Relaxed point defects in Be2Si2As3P (C2)

Each is one defect in a periodic cell, named by the atoms that it adds and removes. Nearby atoms may have rearranged, and its site needn't be the most stable one. Unless it was free, the lattice is the bulk crystal's, which may come from another functional.

Ge in place of one As atom (As17Be12GeP6Si12, charge +1), loosely relaxed in r2SCAN:
48
Lattice="-3.5327 7.9245 -4.717 3.5327 7.9245 4.717 4.7008 0 -9.4464" pbc="T T T"
As 2.297 4.007 -10.546
Ge 2.335 9.391 -10.485
Be 0.503 7.85 -10.061
Be 2.949 5.277 -8.821
Be 2.919 10.565 -8.716
As 1.242 6.668 -8.366
Si 5.219 2.707 -7.657
Si 5.28 7.997 -7.681
Si 5.256 13.265 -7.675
P 3.512 4.102 -7.11
P 3.55 9.345 -7.065
P 3.546 14.655 -7.095
Si 1.793 2.735 -6.54
Si 1.805 8.002 -6.508
Si 1.786 13.302 -6.492
As -0.059 4.015 -5.828
As 5.844 6.653 -5.837
As -0.041 9.294 -5.817
Be 4.116 5.278 -5.387
Be -1.779 7.913 -5.366
Be 4.121 10.54 -5.365
As 2.404 1.337 -4.744
As 2.348 6.557 -4.729
As 2.359 11.848 -4.731
Be 0.6 5.264 -4.09
Be 6.483 7.915 -4.099
Be 0.586 10.535 -4.068
As -1.131 6.63 -3.651
As 4.766 4.05 -3.62
As 4.742 9.284 -3.63
Si 2.903 13.277 -2.951
Si 2.929 2.737 -2.921
Si 2.889 7.993 -2.938
P 1.178 4.073 -2.372
P 1.148 9.339 -2.363
P 1.192 14.646 -2.371
Si -0.553 2.718 -1.799
Si -0.609 7.957 -1.787
Si -0.559 13.272 -1.813
As 3.492 6.675 -1.085
Be 1.738 10.541 -0.672
Be 1.762 5.26 -0.65
As -0.004 1.293 -0.019
As 0.02 6.55 -0.009
As -0.008 11.835 -0.03
Be 4.145 7.916 0.64
As 2.415 4 1.069
As 2.424 9.311 1.066

Ge in place of one As atom (As17Be12GeP6Si12, atomic moments summing to 0.6 μB), loosely relaxed in r2SCAN:
48
Lattice="-3.5327 7.9245 -4.717 3.5327 7.9245 4.717 4.7008 0 -9.4464" pbc="T T T"
As 2.31 4.01 -10.552
Ge 2.331 9.354 -10.496
Be 0.531 7.9 -10.064
Be 2.952 5.292 -8.818
Be 2.928 10.57 -8.734
As 1.229 6.666 -8.358
Si 5.233 2.708 -7.655
Si 5.27 7.999 -7.675
Si 5.262 13.278 -7.677
P 3.515 4.092 -7.108
P 3.547 9.345 -7.062
P 3.549 14.653 -7.089
Si 1.799 2.732 -6.531
Si 1.805 8.006 -6.508
Si 1.802 13.306 -6.502
As -0.046 4.011 -5.83
As 5.848 6.649 -5.836
As -0.037 9.292 -5.818
Be 4.115 5.282 -5.384
Be -1.774 7.921 -5.366
Be 4.124 10.561 -5.365
As 2.369 1.314 -4.732
As 2.358 6.56 -4.727
As 2.36 11.852 -4.731
Be 0.601 5.275 -4.088
Be 6.493 7.925 -4.098
Be 0.596 10.557 -4.073
As 4.757 4.034 -3.619
As -1.126 6.633 -3.641
As 4.755 9.286 -3.633
Si 2.922 2.731 -2.928
Si 2.908 8.004 -2.94
Si 2.91 13.287 -2.947
P 1.184 4.072 -2.369
P 1.173 9.339 -2.371
P 1.187 14.639 -2.37
Si -0.547 2.722 -1.799
Si -0.582 7.988 -1.792
Si -0.553 13.278 -1.806
As 3.498 6.664 -1.096
Be 1.75 10.555 -0.669
Be 1.767 5.275 -0.644
As 0.003 1.292 -0.02
As 0.021 6.554 -0.011
As -0.007 11.833 -0.023
Be 4.134 7.929 0.638
As 2.405 3.999 1.081
As 2.407 9.302 1.077

Ge in place of one As atom (As35Be24GeP12Si24, charge -1), relaxed in r2SCAN:
96
Lattice="-1.1823 7.9245 -9.4402 11.7661 -5.283 -0.0124 -7.0654 -5.283 -9.434" pbc="T T T"
As 0.04 -1.288 -17.794
As -5.837 1.356 -17.782
P 2.334 -3.858 -16.52
P -3.544 -1.218 -16.51
Si 0.623 0.086 -15.969
Si -5.288 2.73 -15.949
As 4.654 -1.254 -15.256
As -1.228 1.364 -15.261
Be 2.935 -2.632 -14.813
Be -2.959 0.006 -14.799
As 1.169 -1.358 -14.174
As -4.713 1.291 -14.166
Be -0.584 -2.632 -13.516
Be -6.459 0.009 -13.516
Be 5.307 -0.003 -13.519
Be -0.584 2.644 -13.523
As 3.565 -3.922 -13.079
As -2.321 -1.279 -13.065
As 3.571 1.36 -13.072
As -2.315 4.007 -13.065
Si 1.726 -5.207 -12.365
Si -4.172 -2.553 -12.354
Si 1.725 0.076 -12.379
Si -4.158 2.719 -12.368
P -0.005 -3.852 -11.808
P -5.906 -1.207 -11.808
P 5.875 -1.218 -11.8
P -0.005 1.431 -11.802
Si 4.156 -7.877 -11.199
Si -1.747 -5.188 -11.233
Si 4.141 -2.571 -11.24
Si -1.743 0.082 -11.233
Si 4.141 2.718 -11.234
Si -1.746 5.373 -11.228
As 2.312 -6.557 -10.549
As -3.591 -3.918 -10.525
As 2.304 -1.273 -10.538
As -3.584 1.368 -10.531
As 8.171 1.362 -10.544
As 2.303 4.014 -10.535
Be 0.584 -7.917 -10.084
Be -5.306 -5.293 -10.077
Be 6.459 -5.294 -10.095
Be 0.574 -2.639 -10.088
Be 6.454 -0.003 -10.09
Be 0.575 2.647 -10.083
Ge 4.697 -9.357 -9.451
As -1.181 -6.639 -9.446
As 4.701 -4.008 -9.448
As -1.183 -1.359 -9.445
As 4.701 1.284 -9.441
As -1.182 3.931 -9.442
Be 2.95 -5.295 -8.797
Be -2.944 -2.63 -8.794
Be 2.949 0.003 -8.797
Be -2.931 2.646 -8.797
Be 8.829 2.629 -8.802
Be 2.955 5.284 -8.79
As 1.216 -3.927 -8.357
As 7.1 -1.279 -8.352
As -4.678 -1.279 -8.332
As 1.215 1.365 -8.346
Si 5.241 -7.883 -7.7
Si -0.631 -5.202 -7.651
Si 5.257 -2.566 -7.656
Si -0.628 0.079 -7.651
Si 5.259 2.729 -7.648
Si -0.624 5.372 -7.648
P 3.542 -6.493 -7.074
P -2.363 -3.851 -7.08
P 3.521 -1.217 -7.08
P -2.356 1.433 -7.081
Si 7.676 -5.206 -6.53
Si 1.784 -2.57 -6.518
Si 7.681 0.071 -6.507
Si 1.784 2.723 -6.505
As 5.838 -3.915 -5.818
As -0.047 -1.27 -5.81
As 5.838 1.367 -5.817
As -0.058 4.013 -5.812
Be 4.109 -5.283 -5.368
Be -1.778 -2.638 -5.362
Be 9.985 -2.642 -5.375
Be 4.106 0.005 -5.365
As 8.233 -6.638 -4.73
As 2.357 -4.007 -4.73
As 8.229 -1.368 -4.721
As 2.349 1.285 -4.717
Be 6.477 -2.641 -4.076
Be 0.591 0.011 -4.067
As 4.742 -1.28 -3.629
As -1.138 1.379 -3.632
Si 8.802 -5.199 -2.941
Si 2.891 -2.565 -2.937
P 7.058 -3.858 -2.363
P 1.178 -1.212 -2.356

Ga in place of one Si atom (As36Be24GaP12Si23, charge -1), relaxed in r2SCAN:
96
Lattice="-1.1823 7.9245 -9.4402 11.7661 -5.283 -0.0124 -7.0654 -5.283 -9.434" pbc="T T T"
As 0.042 -1.277 -17.782
As -5.851 1.372 -17.779
P 2.343 -3.848 -16.528
P -3.54 -1.214 -16.515
Si 0.608 0.11 -15.953
Si -5.29 2.72 -15.92
As -1.252 1.364 -15.251
As 4.665 -1.299 -15.22
Be 2.944 -2.644 -14.799
Be -2.962 -0.004 -14.793
As 1.174 -1.358 -14.178
As -4.705 1.269 -14.15
Be -0.572 -2.639 -13.517
Be -6.463 0.002 -13.501
Be 5.308 -0.023 -13.517
Be -0.583 2.644 -13.523
As 3.558 -3.936 -13.064
As -2.312 -1.288 -13.066
As 3.572 1.355 -13.083
As -2.31 4.011 -13.074
Si 1.729 -5.222 -12.355
Si -4.161 -2.561 -12.359
Si 1.728 0.074 -12.383
Si -4.148 2.723 -12.373
P -0.004 -3.862 -11.802
P -5.898 -1.221 -11.788
P 5.884 -1.22 -11.793
P -0.004 1.429 -11.804
Si 4.142 -7.883 -11.232
Si -1.75 -5.199 -11.228
Si 4.149 -2.572 -11.236
Si -1.743 0.082 -11.235
Si 4.138 2.714 -11.246
Si -1.745 5.367 -11.233
As 8.168 1.361 -10.555
As 2.309 -6.573 -10.526
As -3.586 -3.909 -10.522
As 2.31 -1.275 -10.543
As -3.58 1.378 -10.541
As 2.306 4.018 -10.541
Be 0.577 -7.929 -10.08
Be -5.323 -5.28 -10.086
Be 6.474 -5.283 -10.084
Be 0.579 -2.631 -10.096
Be 6.455 -0.006 -10.086
Be 0.578 2.65 -10.09
As 4.692 -9.323 -9.486
As -1.163 -1.354 -9.453
As -1.182 -6.644 -9.444
As 4.694 -4.014 -9.446
As 4.704 1.285 -9.447
As -1.181 3.928 -9.443
Be 2.923 -5.276 -8.78
Be -2.922 -2.612 -8.792
Be 2.953 0.001 -8.803
Be -2.931 2.646 -8.798
Be 8.838 2.64 -8.832
Be 2.946 5.292 -8.795
As 1.193 -3.91 -8.36
As -4.629 -1.258 -8.362
As 7.1 -1.279 -8.352
As 1.223 1.367 -8.355
Ga 5.249 -7.844 -7.657
Si 5.259 -2.573 -7.659
Si -0.62 0.084 -7.656
Si 5.265 2.726 -7.656
Si -0.624 5.37 -7.651
Si -0.642 -5.201 -7.645
P 3.472 -6.451 -7.066
P -2.37 -3.853 -7.076
P 3.529 -1.216 -7.087
P -2.344 1.441 -7.083
Si 7.684 -5.205 -6.556
Si 1.788 -2.563 -6.521
Si 7.681 0.079 -6.517
Si 1.789 2.723 -6.514
As 5.841 -3.923 -5.827
As -0.045 -1.267 -5.817
As 5.837 1.367 -5.82
As -0.045 4.018 -5.812
Be 4.095 -5.281 -5.375
Be -1.777 -2.633 -5.368
Be 9.995 -2.634 -5.385
Be 4.11 -0.001 -5.367
As 8.226 -6.642 -4.749
As 2.353 -3.998 -4.727
As 8.238 -1.361 -4.729
As 2.355 1.285 -4.725
Be 6.484 -2.645 -4.089
Be 0.596 0.01 -4.077
As 4.749 -1.284 -3.631
As -1.144 1.368 -3.647
Si 8.786 -5.21 -2.958
Si 2.894 -2.562 -2.943
P 7.057 -3.858 -2.367
P 1.176 -1.212 -2.365

Li in place of one Be atom (As36Be23LiP12Si24, charge -1), relaxed in r2SCAN:
96
Lattice="-1.1823 7.9245 -9.4402 11.7661 -5.283 -0.0124 -7.0654 -5.283 -9.434" pbc="T T T"
As 0.03 -1.285 -17.772
As -5.858 1.359 -17.78
P -3.541 -1.215 -16.518
Si -5.268 2.748 -15.961
Si 0.597 0.086 -15.93
As 4.729 -1.211 -15.276
As -1.241 1.384 -15.269
Li 2.911 -2.655 -14.838
Be -2.965 0.012 -14.804
As -4.725 1.291 -14.171
As 1.092 -1.304 -14.129
Be -0.6 -2.635 -13.51
Be -6.458 -0.013 -13.493
Be 5.321 0.019 -13.522
Be -0.589 2.648 -13.52
As -2.331 -1.281 -13.068
As 3.56 1.352 -13.068
As -2.322 4.01 -13.082
As 3.59 -3.98 -13
Si 1.74 -5.22 -12.352
Si -4.161 -2.572 -12.357
Si 1.691 0.09 -12.374
Si -4.163 2.724 -12.381
P 0.001 -3.86 -11.801
P -5.886 -1.229 -11.789
P 5.867 -1.223 -11.809
P -0.018 1.448 -11.791
Si 4.14 -7.851 -11.223
Si -1.729 -5.208 -11.229
Si 4.139 -2.589 -11.227
Si -1.745 0.083 -11.237
Si 4.14 2.712 -11.237
Si -1.745 5.356 -11.239
As 8.176 1.367 -10.57
As 2.286 -6.585 -10.516
As -3.573 -3.925 -10.529
As 2.304 -1.273 -10.547
As -3.586 1.372 -10.545
As 2.303 4.009 -10.539
Be 0.569 -7.944 -10.067
Be -5.306 -5.287 -10.076
Be 6.458 -5.271 -10.103
Be 0.583 -2.638 -10.089
Be 6.457 -0.011 -10.098
Be 0.574 2.642 -10.091
As -1.175 -1.354 -9.451
As -1.17 3.9 -9.468
As 4.707 -9.289 -9.44
As -1.18 -6.647 -9.438
As 4.699 -4.011 -9.435
As 4.703 1.274 -9.448
Be 2.956 -5.299 -8.792
Be -2.928 -2.629 -8.804
Be 2.947 -0.003 -8.806
Be -2.934 2.643 -8.806
Be 8.821 2.634 -8.837
Be 2.944 5.289 -8.797
As 1.233 -3.921 -8.357
As -4.658 -1.259 -8.371
As 7.073 -1.311 -8.363
As 1.216 1.364 -8.352
Si 5.287 -7.839 -7.655
Si -0.619 -5.19 -7.664
Si -0.627 0.08 -7.656
Si 5.255 2.71 -7.652
Si -0.646 5.34 -7.681
Si 5.246 -2.588 -7.648
P 9.363 1.334 -7.219
P 3.533 -6.508 -7.075
P -2.343 -3.849 -7.099
P 3.526 -1.216 -7.087
P -2.353 1.435 -7.083
Si 7.679 -5.202 -6.533
Si 1.797 -2.565 -6.514
Si 7.675 0.047 -6.55
Si 1.79 2.72 -6.512
As 5.843 -3.921 -5.806
As -0.041 -1.27 -5.819
As 5.847 1.354 -5.822
As -0.048 4.015 -5.82
Be 4.114 -5.289 -5.363
Be -1.772 -2.635 -5.379
Be 9.996 -2.636 -5.373
Be 4.112 0.001 -5.371
As 8.244 -6.632 -4.742
As 2.353 -4.005 -4.725
As 8.239 -1.361 -4.729
As 2.354 1.281 -4.724
Be 6.493 -2.64 -4.073
Be 0.604 0.003 -4.075
As 4.753 -1.28 -3.633
As -1.125 1.368 -3.625
Si 8.796 -5.199 -2.96
Si 2.909 -2.563 -2.937
P 7.059 -3.864 -2.36
P 1.175 -1.219 -2.361

Bi in place of one Si atom (As36Be24BiP12Si23, charge +1), relaxed in r2SCAN:
96
Lattice="-1.1823 7.9245 -9.4402 11.7661 -5.283 -0.0124 -7.0654 -5.283 -9.434" pbc="T T T"
As 0.022 -1.283 -17.787
As -5.854 1.356 -17.786
P 2.34 -3.866 -16.528
P -3.541 -1.216 -16.518
Si 0.531 0.075 -15.93
Si -5.23 2.658 -15.93
As -1.283 1.373 -15.234
As 4.728 -1.444 -15.041
Be 2.893 -2.694 -14.782
Be -2.967 -0.027 -14.789
As 1.168 -1.357 -14.167
As -4.701 1.245 -14.126
Be -0.578 -2.649 -13.517
Be -6.474 -0.005 -13.5
Be 5.321 0.014 -13.457
Be -0.592 2.644 -13.511
As -2.308 -1.291 -13.061
As 3.568 1.36 -13.068
As -2.311 4.021 -13.076
As 3.549 -3.952 -13.048
Si 1.706 -5.228 -12.361
Si -4.154 -2.572 -12.375
Si 1.728 0.074 -12.374
Si -4.144 2.732 -12.376
P -0.012 -3.865 -11.802
P -5.888 -1.229 -11.794
P 5.882 -1.233 -11.774
P 0.001 1.427 -11.807
Si 4.118 -7.852 -11.303
Si -1.742 -5.216 -11.233
Si 4.136 -2.576 -11.229
Si -1.736 0.086 -11.24
Si 4.144 2.719 -11.233
Si -1.736 5.362 -11.231
As 8.163 1.34 -10.568
As 2.297 -6.576 -10.526
As -3.573 -3.916 -10.536
As 2.309 -1.272 -10.535
As -3.563 1.394 -10.546
As 2.302 4.006 -10.542
Be 0.567 -7.934 -10.084
Be -5.266 -5.32 -10.119
Be 6.467 -5.238 -10.135
Be 0.582 -2.633 -10.107
Be 6.447 -0.013 -10.072
Be 0.578 2.642 -10.09
As 4.624 -9.47 -9.669
As -1.149 -1.343 -9.458
As -1.185 -6.651 -9.444
As 4.701 -4.01 -9.439
As 4.7 1.278 -9.449
As -1.173 3.926 -9.446
Be 2.901 -5.234 -8.825
Be -2.858 -2.666 -8.812
Be 2.953 0.003 -8.797
Be 8.777 2.595 -8.813
Be -2.926 2.659 -8.801
Be 2.95 5.278 -8.801
As 1.182 -3.891 -8.354
As -4.427 -1.134 -8.435
As 1.226 1.369 -8.355
As 7.102 -1.283 -8.347
Bi 5.266 -7.856 -7.663
Si -0.632 -5.213 -7.656
Si 5.258 -2.564 -7.656
Si -0.613 0.092 -7.659
Si 5.249 2.709 -7.654
Si -0.626 5.354 -7.648
P -2.358 -3.867 -7.071
P 3.529 -1.215 -7.086
P -2.329 1.462 -7.088
P 3.302 -6.328 -7.011
Si 7.716 -5.155 -6.505
Si 1.789 -2.551 -6.516
Si 7.67 0.073 -6.511
Si 1.797 2.717 -6.512
As 5.832 -3.925 -5.826
As -0.053 -1.268 -5.825
As 5.834 1.364 -5.817
As -0.037 4.013 -5.811
Be -1.774 -2.632 -5.369
Be 9.997 -2.618 -5.391
Be 4.107 -0.001 -5.37
Be 4.088 -5.25 -5.319
As 8.23 -6.643 -4.743
As 2.329 -3.987 -4.717
As 8.232 -1.369 -4.73
As 2.351 1.275 -4.726
Be 6.483 -2.647 -4.085
Be 0.599 0.002 -4.09
As -1.15 1.352 -3.676
As 4.752 -1.283 -3.641
Si 8.781 -5.208 -2.951
Si 2.914 -2.563 -2.937
P 7.056 -3.859 -2.37
P 1.18 -1.225 -2.385

Bi in place of one Si atom (As36Be24BiP12Si23, charge -1), relaxed in r2SCAN:
96
Lattice="-1.1823 7.9245 -9.4402 11.7661 -5.283 -0.0124 -7.0654 -5.283 -9.434" pbc="T T T"
As 0.017 -1.273 -17.769
As -5.851 1.365 -17.779
P 2.323 -3.864 -16.532
P -3.549 -1.215 -16.515
Si 0.509 0.117 -15.919
Si -5.267 2.668 -15.9
As -1.334 1.363 -15.221
As 4.706 -1.49 -15.01
Be 2.882 -2.693 -14.783
Be -2.992 -0.029 -14.776
As 1.148 -1.354 -14.174
As -4.699 1.24 -14.123
Be -0.581 -2.651 -13.511
Be -6.48 0.011 -13.488
Be 5.323 -0.023 -13.474
Be -0.588 2.648 -13.526
As 3.526 -3.952 -13.051
As -2.31 -1.298 -13.058
As 3.57 1.347 -13.092
As -2.294 4.042 -13.097
Si -4.164 -2.562 -12.36
Si 1.72 0.072 -12.383
Si -4.123 2.748 -12.399
Si 1.703 -5.245 -12.34
P -0.011 -3.872 -11.802
P -5.91 -1.229 -11.789
P 5.903 -1.229 -11.774
P -0.004 1.435 -11.813
Si 4.121 -7.885 -11.263
Si 4.135 2.707 -11.252
Si -1.748 -5.207 -11.233
Si 4.157 -2.576 -11.241
Si -1.741 0.094 -11.242
Si -1.741 5.381 -11.241
As 8.149 1.349 -10.566
As -3.576 1.414 -10.561
As 2.293 -6.595 -10.516
As -3.577 -3.909 -10.522
As 2.328 -1.273 -10.548
As 2.305 4.015 -10.547
Be 0.56 -7.943 -10.078
Be -5.293 -5.3 -10.103
Be 6.481 -5.226 -10.141
Be 0.605 -2.616 -10.134
Be 6.45 -0.023 -10.073
Be 0.578 2.652 -10.095
As 4.629 -9.459 -9.63
As -1.094 -1.338 -9.488
As 4.701 1.279 -9.453
As -1.179 3.937 -9.453
As -1.189 -6.644 -9.441
As 4.683 -4.023 -9.448
Be 2.857 -5.231 -8.808
Be -2.814 -2.635 -8.824
Be 2.959 0.002 -8.805
Be 8.785 2.616 -8.823
Be -2.923 2.657 -8.801
Be 2.944 5.285 -8.797
As -4.293 -1.062 -8.513
As 1.151 -3.873 -8.379
As 1.234 1.375 -8.36
As 7.096 -1.29 -8.346
Si 5.249 -2.577 -7.663
Si -0.609 0.101 -7.671
Si 5.245 2.717 -7.657
Si -0.629 5.369 -7.653
Bi 5.286 -7.744 -7.627
Si -0.653 -5.202 -7.642
P -2.382 -3.861 -7.075
P 3.522 -1.218 -7.09
P -2.306 1.488 -7.073
P 3.162 -6.263 -6.982
Si 7.741 -5.156 -6.568
Si 1.781 -2.559 -6.526
Si 7.665 0.07 -6.511
Si 1.789 2.726 -6.513
As 5.837 -3.945 -5.843
As -0.049 -1.254 -5.83
As 5.824 1.365 -5.821
As -0.035 4.037 -5.809
Be -1.776 -2.618 -5.384
Be 10.011 -2.605 -5.384
Be 4.102 -0.004 -5.371
Be 4.067 -5.255 -5.338
As 8.216 -6.64 -4.77
As 2.344 -3.978 -4.715
As 8.228 -1.369 -4.728
As 2.351 1.286 -4.725
Be 6.476 -2.66 -4.098
Be 0.595 0.015 -4.087
As -1.155 1.366 -3.672
As 4.748 -1.286 -3.638
Si 8.774 -5.212 -2.969
Si 2.898 -2.551 -2.938
P 7.048 -3.864 -2.373
P 1.182 -1.202 -2.375

Bi in place of one Si atom (As36Be24BiP12Si23, atomic moments summing to 0.5 μB), relaxed in r2SCAN:
96
Lattice="-1.1823 7.9245 -9.4402 11.7661 -5.283 -0.0124 -7.0654 -5.283 -9.434" pbc="T T T"
As 0.021 -1.278 -17.777
As -5.853 1.361 -17.781
P 2.331 -3.864 -16.53
P -3.545 -1.217 -16.516
Si 0.52 0.097 -15.923
Si -5.248 2.663 -15.913
As -1.309 1.368 -15.229
As 4.721 -1.472 -15.015
Be 2.891 -2.697 -14.78
Be -2.979 -0.029 -14.781
As 1.162 -1.357 -14.17
As -4.7 1.239 -14.126
Be -0.578 -2.651 -13.515
Be -6.475 -0.001 -13.492
Be 5.322 -0.004 -13.464
Be -0.591 2.647 -13.52
As -2.309 -1.297 -13.061
As 3.566 1.352 -13.08
As -2.307 4.026 -13.085
As 3.536 -3.959 -13.048
Si -4.16 -2.569 -12.368
Si 1.721 0.073 -12.377
Si -4.14 2.738 -12.387
Si 1.704 -5.241 -12.35
P -0.01 -3.869 -11.801
P -5.9 -1.23 -11.788
P 5.89 -1.229 -11.771
P -0.005 1.433 -11.809
Si 4.117 -7.873 -11.285
Si -1.746 -5.211 -11.233
Si 4.146 -2.578 -11.238
Si -1.739 0.087 -11.242
Si 4.138 2.711 -11.243
Si -1.743 5.368 -11.237
As 8.152 1.341 -10.568
As -3.567 1.404 -10.557
As 2.294 -6.587 -10.519
As -3.577 -3.914 -10.528
As 2.318 -1.275 -10.543
As 2.304 4.01 -10.543
Be 0.563 -7.94 -10.08
Be -5.281 -5.314 -10.114
Be 6.474 -5.23 -10.136
Be 0.59 -2.624 -10.119
Be 6.447 -0.02 -10.071
Be 0.578 2.647 -10.092
As 4.621 -9.478 -9.667
As -1.124 -1.34 -9.471
As -1.178 3.929 -9.451
As -1.187 -6.648 -9.443
As 4.689 -4.016 -9.443
As 4.7 1.278 -9.45
Be 2.877 -5.233 -8.814
Be -2.841 -2.647 -8.818
Be 2.954 0.002 -8.802
Be 8.779 2.601 -8.823
Be -2.926 2.656 -8.801
Be 2.946 5.282 -8.798
As -4.37 -1.098 -8.469
As 1.162 -3.884 -8.366
As 1.228 1.37 -8.358
As 7.098 -1.287 -8.345
Bi 5.267 -7.814 -7.652
Si 5.251 -2.569 -7.659
Si -0.612 0.095 -7.661
Si 5.248 2.714 -7.655
Si -0.629 5.36 -7.653
Si -0.647 -5.208 -7.649
P -2.372 -3.862 -7.073
P 3.522 -1.216 -7.088
P -2.319 1.475 -7.081
P 3.229 -6.292 -6.993
Si 7.726 -5.156 -6.535
Si 1.783 -2.557 -6.521
Si 7.667 0.071 -6.51
Si 1.79 2.721 -6.514
As 5.835 -3.932 -5.834
As -0.05 -1.261 -5.825
As 5.828 1.364 -5.819
As -0.036 4.026 -5.811
Be -1.774 -2.627 -5.376
Be 10.004 -2.612 -5.39
Be 4.104 -0.004 -5.37
Be 4.077 -5.25 -5.328
As 8.225 -6.643 -4.757
As 2.336 -3.982 -4.715
As 8.229 -1.37 -4.73
As 2.35 1.28 -4.728
Be 6.478 -2.652 -4.09
Be 0.596 0.008 -4.087
As -1.155 1.359 -3.679
As 4.747 -1.286 -3.637
Si 8.777 -5.211 -2.961
Si 2.903 -2.56 -2.937
P 7.051 -3.863 -2.371
P 1.179 -1.218 -2.38

C in place of one As atom (As17Be12CP6Si12, charge -1), loosely relaxed in r2SCAN:
48
Lattice="-3.5327 7.9245 -4.717 3.5327 7.9245 4.717 4.7008 0 -9.4464" pbc="T T T"
As 2.29 9.295 -10.659
As 2.354 3.942 -10.519
Be 0.593 7.918 -10.107
Be 2.921 10.555 -8.856
Be 2.931 5.261 -8.795
As 1.198 6.65 -8.337
Si 5.166 2.5 -7.962
Si 5.248 7.986 -7.652
Si 5.302 13.253 -7.639
P 3.586 3.999 -7.14
P 3.493 9.344 -7.097
P 3.586 14.656 -7.14
Si 1.809 2.735 -6.525
Si 1.75 7.997 -6.492
Si 1.829 13.321 -6.543
As -0.044 4.01 -5.816
As 5.887 6.705 -5.783
As -0.122 9.282 -5.807
Be 4.148 5.279 -5.401
Be 4.105 10.575 -5.363
Be -2.159 8.185 -5.231
As 2.353 1.283 -4.727
As 2.351 6.534 -4.723
As 2.347 11.884 -4.724
Be 6.858 8.185 -4.221
Be 0.59 10.572 -4.085
Be 0.553 5.276 -4.05
As -1.182 6.705 -3.672
As 4.744 4.011 -3.636
As 4.822 9.282 -3.645
Si 2.949 7.998 -2.956
Si 2.893 2.735 -2.928
Si 2.87 13.321 -2.908
P 1.119 4 -2.31
P 1.207 9.346 -2.349
P 1.116 14.661 -2.313
Si -0.553 7.989 -1.802
Si -0.595 13.254 -1.814
Si -0.466 2.505 -1.491
As 3.502 6.648 -1.114
Be 1.768 5.262 -0.654
Be 1.78 10.554 -0.59
C -0.001 1.436 -0.004
As -0.003 6.556 -0.004
As -0.001 11.838 -0.002
Be 4.11 7.92 0.652
As 2.342 3.942 1.071
As 2.409 9.29 1.212

C in place of one As atom (As17Be12CP6Si12, charge +1), loosely relaxed in r2SCAN:
48
Lattice="-3.5327 7.9245 -4.717 3.5327 7.9245 4.717 4.7008 0 -9.4464" pbc="T T T"
C 2.91 9.893 -11.005
As 2.288 4 -10.5
Be 0.26 7.715 -9.967
As 4.585 6.724 -9.529
As 4.668 1.227 -9.427
As 4.764 11.898 -9.325
Be 2.968 10.488 -9.228
Be 2.974 5.265 -8.803
As 1.24 11.86 -8.415
As 1.222 6.615 -8.335
Si 5.238 8.007 -7.672
Si 5.295 13.337 -7.575
Si 5.123 2.509 -7.505
P 3.483 9.373 -7.249
P 3.516 4.023 -7.064
P 3.492 14.626 -7.093
Si 1.749 2.731 -6.528
Si 1.801 8.021 -6.536
Si 1.785 13.208 -6.547
As -0.054 4.047 -5.783
As 5.791 6.625 -5.839
As -0.059 9.267 -5.826
Be 4.063 10.541 -5.453
Be 4.075 5.262 -5.362
Be -1.803 7.902 -5.369
As 2.325 1.314 -4.721
As 2.344 6.571 -4.74
As 2.338 11.824 -4.736
Be 6.433 7.907 -4.103
Be 0.674 10.474 -4.086
Be 0.567 5.364 -4.041
As 4.726 9.29 -3.655
As -1.16 6.768 -3.548
As -1.056 11.424 -3.022
Si 2.92 2.726 -2.926
Si 2.928 7.972 -2.936
Si 2.883 13.254 -2.936
P 1.153 4.039 -2.361
P 1.154 14.598 -2.373
P 1.274 9.358 -2.34
Si -0.685 8.358 -1.824
Si -0.578 2.713 -1.74
Si -0.542 13.279 -1.648
As 3.509 6.609 -1.096
Be 1.574 5.574 -0.988
Be 1.784 10.591 -0.61
Be 4.109 7.896 0.656
As 2.399 9.285 1.127

Sn in place of one As atom (As17Be12P6Si12Sn, charge -1), loosely relaxed in r2SCAN:
48
Lattice="-3.5327 7.9245 -4.717 3.5327 7.9245 4.717 4.7008 0 -9.4464" pbc="T T T"
As 2.314 4.021 -10.57
Sn 2.261 9.287 -10.447
Be 0.435 7.845 -10.062
Be 2.921 5.314 -8.829
Be 2.989 10.647 -8.672
As 1.171 6.643 -8.35
Si 5.238 2.766 -7.705
Si 5.243 7.988 -7.662
Si 5.281 13.316 -7.681
P 3.498 4.109 -7.13
P 3.509 14.617 -7.093
P 3.542 9.345 -7.036
Si 1.805 2.726 -6.522
Si 1.794 8.001 -6.523
Si 1.782 13.283 -6.52
As -0.05 3.978 -5.817
As 5.845 6.64 -5.826
As -0.04 9.288 -5.823
Be 4.109 5.276 -5.39
Be -1.771 7.926 -5.366
Be 4.132 10.574 -5.354
As 2.293 1.28 -4.721
As 2.365 6.563 -4.736
As 2.355 11.844 -4.728
Be 0.61 5.263 -4.099
Be 6.508 7.925 -4.095
Be 0.605 10.558 -4.078
As 4.732 4.011 -3.62
As -1.091 6.638 -3.645
As 4.793 9.294 -3.643
Si 2.952 8.014 -2.959
Si 2.903 2.704 -2.949
Si 2.895 13.27 -2.919
P 1.187 4.065 -2.372
P 1.226 9.329 -2.391
P 1.166 14.63 -2.363
Si -0.556 2.716 -1.813
Si -0.488 7.981 -1.812
Si -0.557 13.27 -1.797
As 3.497 6.667 -1.111
Be 1.784 5.286 -0.652
Be 1.748 10.548 -0.665
As 0.005 1.303 -0.03
As 0.029 6.535 -0.008
As 0.011 11.855 0.007
Be 4.089 7.935 0.646
As 2.417 4.016 1.062
As 2.364 9.285 1.082
